Relaxed point defects in LaAsSe4Sr4 (I4/mmm)

Each is one defect in a periodic cell, named by the atoms that it adds and removes. Nearby atoms may have rearranged, and its site needn't be the most stable one. Unless it was free, the lattice is the bulk crystal's, which may come from another functional.

One Se vacancy (As9La9Se35Sr36, net moment 1 μB), relaxed in r2SCAN+rVV10:
89
Lattice="13.1883 0 0 0 13.1883 0 -19.7824 -19.7824 15.6036" pbc="T T T"
As 2.18 2.18 0.014
As 6.594 2.198 0.005
As 11.008 2.18 0.014
As 2.198 6.594 0.005
As 6.594 6.594 0.007
As 10.99 6.594 0.005
As 2.18 11.008 0.014
As 6.594 10.99 0.005
As 11.008 11.008 0.014
Sr -2.245 -2.245 3.098
Sr 2.245 -2.245 3.098
Sr 6.594 -2.195 3.105
Se 4.369 0 3.119
Se 8.819 0 3.119
Sr -2.245 2.245 3.098
Sr 2.245 2.245 3.098
Sr 6.594 2.195 3.105
Se 0 4.369 3.119
Se 4.398 4.398 3.115
Se 8.79 4.398 3.115
Sr -2.195 6.594 3.105
Sr 2.195 6.594 3.105
Sr 6.594 6.594 3.106
Se 0 8.819 3.119
Se 4.398 8.79 3.115
Se 8.79 8.79 3.115
Se -6.594 -6.594 6.234
Se -2.199 -6.594 6.239
Se 2.199 -6.594 6.239
Sr -4.397 -4.397 6.241
Sr 0 -4.401 6.243
Sr 4.397 -4.397 6.241
Se -6.594 -2.199 6.239
Se -2.181 -2.181 6.22
Se 2.181 -2.181 6.22
Sr -4.401 0 6.243
Sr 4.401 0 6.243
Se -6.594 2.199 6.239
Se -2.181 2.181 6.22
Se 2.181 2.181 6.22
Sr -4.397 4.397 6.241
Sr 0 4.401 6.243
Sr 4.397 4.397 6.241
Sr 0 0 6.345
Sr -6.594 -6.594 9.344
Sr -10.985 -10.985 9.373
Sr -6.594 -10.992 9.367
Sr -2.203 -10.985 9.373
Se -8.792 -8.792 9.357
Se -4.396 -8.792 9.357
Se 0 -8.796 9.36
Sr -10.992 -6.594 9.367
Sr -2.196 -6.594 9.367
Se -8.792 -4.396 9.357
Se -4.396 -4.396 9.357
Se 0 -4.392 9.36
Sr -10.985 -2.203 9.373
Sr -6.594 -2.196 9.367
Sr -2.203 -2.203 9.373
Se -8.796 0 9.36
Se -4.392 0 9.36
Se 0 0 9.381
Se -15.386 -15.386 12.495
Se -10.991 -15.386 12.495
Se -6.594 -15.39 12.492
Sr -13.188 -13.188 12.509
Sr -8.79 -13.188 12.499
Sr -4.398 -13.188 12.499
Se -15.386 -10.991 12.495
Se -10.991 -10.991 12.495
Se -6.594 -10.987 12.492
Sr -13.188 -8.79 12.499
Sr -8.802 -8.802 12.489
Sr -4.386 -8.802 12.489
Se -15.39 -6.594 12.492
Se -10.987 -6.594 12.492
Se -6.594 -6.594 12.463
Sr -13.188 -4.398 12.499
Sr -8.802 -4.386 12.489
Sr -4.386 -4.386 12.489
La -6.594 -6.594 15.457
La -15.383 -15.383 15.598
La -10.994 -15.383 15.598
La -6.594 -15.386 15.6
La -15.383 -10.994 15.598
La -10.994 -10.994 15.598
La -6.594 -10.991 15.6
La -15.386 -6.594 15.6
La -10.991 -6.594 15.6
